Relaxed point defects in HfTiN2 (P4/mmm)

Each is one defect in a periodic cell, named by the atoms that it adds and removes. Nearby atoms may have rearranged, and its site needn't be the most stable one. Unless it was free, the lattice is the bulk crystal's, which may come from another functional.

One interstitial H atom (HHf8N16Ti8), relaxed in r2SCAN with the lattice free:
33
Lattice="6.2403 0 4.4064 6.2403 0 -4.4064 0 6.2689 -4.4064" pbc="T T T"
N 6.243 6.081 -6.66
N 4.688 1.563 -4.388
N 7.797 1.563 -4.388
Hf 3.135 3.13 -4.388
Hf 6.243 3.136 -4.4
Hf 9.351 3.13 -4.388
N 4.688 4.715 -4.408
N 7.797 4.715 -4.408
Hf 0.002 6.259 -4.4
Hf 3.11 6.266 -4.388
Hf 9.375 6.266 -4.388
N 6.243 3.314 -2.254
N 3.141 0.002 -2.184
N 9.344 0.002 -2.184
Ti 4.71 1.563 -2.167
Ti 7.776 1.563 -2.167
N 3.141 3.125 -2.184
N 9.344 3.125 -2.184
Ti 1.556 4.661 -2.202
Ti 4.689 4.735 -2.202
Ti 7.796 4.735 -2.202
Ti 10.929 4.661 -2.202
H 6.243 1.563 -1.243
Hf 6.243 0.021 -0.024
Hf 6.243 3.106 -0.024
N 4.688 4.68 -0.001
N 7.797 4.68 -0.001
N 4.606 1.563 0.098
N 7.879 1.563 0.098
N 6.243 0.012 2.192
Ti 4.715 1.563 2.218
Ti 7.77 1.563 2.218
N 6.243 3.115 2.192

O in place of one N atom (Hf17N33OTi17), relaxed in r2SCAN:
68
Lattice="3.1161 0 8.7898 6.2323 -6.2323 -4.3949 9.3484 3.1161 0" pbc="T T T"
Ti 10.911 -4.672 -2.196
Ti 7.897 -4.559 -2.205
N 6.236 -3.135 -2.195
N 9.363 -3.101 -2.197
N 12.491 -3.116 -2.204
O 15.582 -3.114 -2.196
Ti 10.865 -1.586 -2.191
Ti 13.919 -1.434 -2.196
N 7.791 -4.671 -0.018
N 10.912 -4.671 0.005
Hf 6.236 -3.125 0.001
Hf 9.355 -3.12 0.012
Hf 12.478 -3.113 -0.004
Hf 15.593 -3.116 0.05
N 4.681 -1.554 -0.005
N 7.794 -1.556 0.001
N 10.907 -1.558 0.007
N 14.032 -1.563 -0.022
Hf 3.11 0.001 0.007
Hf 6.234 0.008 -0.01
Hf 9.352 0.013 0.002
Hf 12.468 0.002 0.002
N 7.798 1.559 0.021
N 10.905 1.567 0.025
Ti 7.777 -4.665 2.201
Ti 10.904 -4.661 2.212
N 6.234 -3.11 2.194
N 9.348 -3.116 2.202
N 12.464 -3.118 2.194
N 15.572 -3.107 2.188
Ti 7.808 -1.553 2.205
Ti 10.893 -1.553 2.199
Ti 4.723 -1.526 2.194
Ti 13.978 -1.525 2.189
N 3.097 0.004 2.207
N 6.225 -0.011 2.2
N 9.351 0.023 2.197
N 12.49 -0.002 2.202
Ti 7.692 1.448 2.207
Ti 11.018 1.437 2.199
N 7.798 -4.673 4.416
N 10.909 -4.675 4.413
Hf 6.237 -3.119 4.382
Hf 9.352 -3.123 4.4
Hf 12.476 -3.116 4.381
Hf 15.597 -3.114 4.382
N 4.679 -1.557 4.4
N 7.794 -1.554 4.4
N 10.911 -1.558 4.392
N 14.025 -1.555 4.392
Hf 3.107 0.002 4.411
Hf 6.229 0.004 4.411
Hf 9.352 0.011 4.393
Hf 12.467 0.007 4.41
N 7.796 1.563 4.38
N 10.906 1.561 4.376
Ti 4.726 -1.586 6.603
Ti 7.811 -1.558 6.593
Ti 10.896 -1.559 6.588
N 3.132 -0.005 6.604
N 6.24 0.006 6.599
N 9.357 0.004 6.59
N 12.47 -0.002 6.598
N 15.563 0.005 6.59
Ti 7.8 1.548 6.58
Ti 10.927 1.553 6.592
Hf 3.111 0.004 8.743
N 7.792 1.559 8.787

C in place of one N atom (CHf17N33Ti17), relaxed in r2SCAN:
68
Lattice="3.1161 0 8.7898 6.2323 -6.2323 -4.3949 9.3484 3.1161 0" pbc="T T T"
Ti 7.742 -4.719 -2.196
Ti 10.906 -4.674 -2.197
N 6.232 -3.107 -2.199
N 9.356 -3.115 -2.197
N 12.458 -3.115 -2.192
C 15.581 -3.116 -2.197
Ti 14.067 -1.614 -2.2
Ti 10.912 -1.523 -2.199
N 7.795 -4.671 0.005
N 10.905 -4.674 -0.002
Hf 6.233 -3.112 -0.005
Hf 9.35 -3.111 -0.005
Hf 12.461 -3.118 0
Hf 15.577 -3.116 0.017
N 4.671 -1.56 0.002
N 7.79 -1.558 0
N 10.909 -1.556 -0.002
N 14.019 -1.553 0.01
Hf 3.12 0.002 0
Hf 6.23 -0.006 0.005
Hf 9.348 -0.004 0.005
Hf 12.465 0 0
N 4.676 1.558 0.002
N 7.786 1.555 -0.005
N 10.911 1.553 -0.01
Ti 7.792 -4.658 2.197
Ti 10.914 -4.676 2.187
N 6.233 -3.124 2.198
N 9.353 -3.115 2.196
N 12.473 -3.114 2.2
N 15.592 -3.125 2.214
Ti 4.668 -1.593 2.199
Ti 7.775 -1.573 2.197
Ti 10.919 -1.568 2.198
Ti 14.048 -1.566 2.209
N 3.123 -0.002 2.192
N 6.225 -0.001 2.197
N 9.349 -0.009 2.199
N 12.46 -0.008 2.195
Ti 7.839 1.603 2.196
Ti 10.862 1.614 2.2
N 7.786 -4.67 4.39
N 10.91 -4.669 4.387
Hf 6.229 -3.11 4.399
Hf 9.349 -3.113 4.397
Hf 12.464 -3.115 4.402
Hf 15.576 -3.116 4.406
N 4.671 -1.557 4.392
N 7.791 -1.559 4.393
N 10.906 -1.558 4.397
N 14.025 -1.559 4.398
Hf 3.121 0 4.384
Hf 6.233 -0.001 4.388
Hf 9.348 -0.003 4.393
Hf 12.468 -0.006 4.391
N 7.787 1.553 4.403
N 10.911 1.553 4.4
N 6.237 -3.108 6.595
Ti 4.649 -1.551 6.581
Ti 7.777 -1.548 6.591
Ti 10.922 -1.543 6.593
N 3.104 0.009 6.575
N 6.224 -0.002 6.59
N 9.344 -0.001 6.593
N 12.464 0.008 6.592
Ti 10.905 1.542 6.593
Ti 7.783 1.56 6.602
Hf 3.12 0 8.773

Si in place of one N atom (Hf17N33SiTi17), relaxed in r2SCAN:
68
Lattice="3.1161 0 8.7898 6.2323 -6.2323 -4.3949 9.3484 3.1161 0" pbc="T T T"
Ti 10.906 -4.674 -2.197
Ti 7.873 -4.561 -2.204
N 6.232 -3.061 -2.198
N 9.385 -3.079 -2.197
N 12.415 -3.113 -2.181
Si 15.581 -3.116 -2.197
Ti 10.886 -1.546 -2.197
Ti 13.924 -1.459 -2.197
N 7.805 -4.652 0.03
N 10.906 -4.671 -0.01
Hf 6.233 -3.126 -0.006
Hf 9.355 -3.108 0.006
Hf 12.478 -3.118 0.001
N 4.67 -1.561 -0.002
N 7.79 -1.558 0
N 10.911 -1.555 0.002
N 14.009 -1.544 0.044
Hf 3.103 0.001 -0.001
Hf 6.225 -0.008 -0.006
Hf 9.348 0.01 0.006
Hf 12.465 0 0
N 7.775 1.536 -0.03
N 10.92 1.544 -0.044
N 4.675 1.555 0.01
Hf 15.58 -3.117 0.191
Ti 10.931 -4.655 2.18
Ti 7.789 -4.622 2.198
N 6.23 -3.12 2.194
N 9.352 -3.116 2.199
N 12.473 -3.115 2.199
Ti 4.695 -1.57 2.197
Ti 7.785 -1.566 2.198
Ti 10.899 -1.572 2.201
Ti 14.005 -1.54 2.218
N 9.349 -0.055 2.198
N 3.165 -0.003 2.181
N 6.195 -0.037 2.197
N 12.493 -0.042 2.2
Ti 7.708 1.445 2.204
Ti 11.006 1.459 2.197
N 15.588 -3.123 2.283
N 10.923 -4.654 4.35
N 7.778 -4.652 4.362
Hf 6.227 -3.112 4.386
Hf 9.351 -3.122 4.4
Hf 12.475 -3.112 4.387
Hf 15.595 -3.116 4.425
N 4.668 -1.558 4.382
N 7.792 -1.558 4.393
N 10.905 -1.558 4.396
N 14.029 -1.558 4.407
Hf 3.102 0 4.364
Hf 6.222 -0.004 4.403
Hf 9.346 0.006 4.39
Hf 12.47 -0.004 4.403
N 7.774 1.538 4.44
N 10.919 1.536 4.428
N 3.109 0.007 6.507
N 6.204 -3.075 6.59
Ti 4.692 -1.576 6.572
Ti 7.798 -1.544 6.588
Ti 10.912 -1.55 6.591
N 6.224 -0.001 6.591
N 9.344 -0.001 6.591
N 12.467 0.004 6.595
Ti 7.766 1.539 6.61
Ti 10.907 1.506 6.591
Hf 3.117 0.001 8.599

B in place of one N atom (BHf17N33Ti17), relaxed in r2SCAN:
68
Lattice="3.1161 0 8.7898 6.2323 -6.2323 -4.3949 9.3484 3.1161 0" pbc="T T T"
Ti 7.754 -4.698 -2.197
Ti 10.906 -4.674 -2.197
N 6.231 -3.093 -2.199
N 9.363 -3.11 -2.197
N 12.446 -3.116 -2.19
B 15.581 -3.116 -2.197
Ti 14.048 -1.597 -2.2
Ti 10.909 -1.517 -2.198
N 7.8 -4.665 0.01
N 10.904 -4.673 -0.004
Hf 6.234 -3.116 -0.007
Hf 9.352 -3.109 -0.003
Hf 12.466 -3.118 0
Hf 15.578 -3.117 0.045
N 4.67 -1.56 0.002
N 7.79 -1.558 0
N 10.91 -1.556 -0.002
N 14.014 -1.549 0.017
Hf 3.114 0.002 0
Hf 6.229 -0.007 0.003
Hf 9.347 0 0.007
Hf 12.465 0 0
N 7.781 1.549 -0.01
N 10.915 1.549 -0.017
N 4.676 1.557 0.004
Ti 10.92 -4.678 2.185
Ti 7.79 -4.647 2.198
N 6.231 -3.124 2.196
N 9.354 -3.115 2.197
N 12.473 -3.112 2.2
N 15.594 -3.126 2.227
Ti 4.672 -1.599 2.198
Ti 7.77 -1.575 2.199
Ti 10.918 -1.568 2.2
Ti 14.05 -1.559 2.21
N 3.135 -0.001 2.19
N 6.217 -0.006 2.197
N 9.349 -0.023 2.199
N 12.464 -0.017 2.195
Ti 7.827 1.582 2.197
Ti 10.881 1.597 2.2
N 7.782 -4.663 4.384
N 10.914 -4.664 4.38
Hf 6.229 -3.11 4.398
Hf 9.35 -3.116 4.397
Hf 12.467 -3.115 4.4
Hf 15.581 -3.116 4.41
N 4.671 -1.557 4.39
N 7.792 -1.558 4.392
N 10.905 -1.558 4.398
N 14.026 -1.56 4.4
Hf 3.116 0 4.38
Hf 6.23 -0.001 4.39
Hf 9.347 0 4.393
Hf 12.468 -0.006 4.392
N 7.782 1.548 4.41
N 10.915 1.547 4.406
N 6.233 -3.1 6.594
Ti 4.647 -1.557 6.58
Ti 7.779 -1.548 6.59
Ti 10.927 -1.542 6.591
N 3.103 0.01 6.563
N 6.224 -0.005 6.59
N 9.342 -0.001 6.593
N 12.466 0.008 6.593
Ti 10.907 1.531 6.592
Ti 7.777 1.561 6.604
Hf 3.119 0 8.745

H in place of one N atom (HHf17N33Ti17), relaxed in r2SCAN:
68
Lattice="3.1161 0 8.7898 6.2323 -6.2323 -4.3949 9.3484 3.1161 0" pbc="T T T"
Ti 7.816 -4.653 -2.199
Ti 10.911 -4.672 -2.196
N 6.236 -3.102 -2.196
N 9.364 -3.112 -2.195
N 12.454 -3.118 -2.199
H 15.588 -3.116 -2.196
Ti 7.796 -1.577 -2.2
Ti 10.952 -1.548 -2.196
Ti 14.012 -1.534 -2.196
N 7.802 -4.665 0.009
N 10.908 -4.67 0.01
Hf 6.237 -3.123 -0.005
Hf 9.347 -3.114 0.005
Hf 12.478 -3.114 -0.007
Hf 15.586 -3.115 0.024
N 4.681 -1.554 0
N 7.794 -1.556 0.001
N 10.907 -1.558 0.002
N 14.019 -1.548 0.006
Hf 3.11 0.002 0.01
Hf 6.241 0.002 -0.003
Hf 9.351 0.011 0.008
Hf 12.468 0.002 0.002
N 7.786 1.553 -0.006
N 10.917 1.552 -0.004
Ti 7.798 -4.687 2.198
Ti 10.922 -4.693 2.217
N 6.237 -3.108 2.192
N 9.359 -3.114 2.203
N 12.466 -3.106 2.194
N 15.587 -3.118 2.195
Ti 4.636 -1.564 2.198
Ti 14.056 -1.575 2.181
Ti 7.791 -1.535 2.203
Ti 10.922 -1.539 2.207
N 3.135 0.007 2.201
N 6.224 -0.001 2.197
N 9.352 -0.01 2.198
N 12.476 0 2.202
Ti 7.771 1.541 2.202
Ti 10.923 1.54 2.198
N 7.789 -4.665 4.386
N 10.917 -4.664 4.392
Hf 6.239 -3.118 4.39
Hf 9.353 -3.122 4.4
Hf 12.467 -3.117 4.397
Hf 15.594 -3.114 4.407
N 4.68 -1.556 4.402
N 7.797 -1.556 4.393
N 10.907 -1.556 4.4
N 14.024 -1.556 4.391
Hf 3.11 0.002 4.385
Hf 6.237 0.005 4.396
Hf 9.351 0.01 4.393
Hf 12.465 0.006 4.403
N 7.787 1.552 4.4
N 10.915 1.553 4.407
N 6.229 -3.112 6.59
Ti 7.783 -1.574 6.585
Ti 4.648 -1.537 6.611
N 3.118 0.006 6.597
N 6.238 -0.007 6.599
N 9.345 0.003 6.589
N 12.468 -0.004 6.6
Ti 7.782 1.581 6.575
Ti 10.906 1.575 6.594
Hf 3.119 0.003 8.768
N 7.796 1.558 8.782
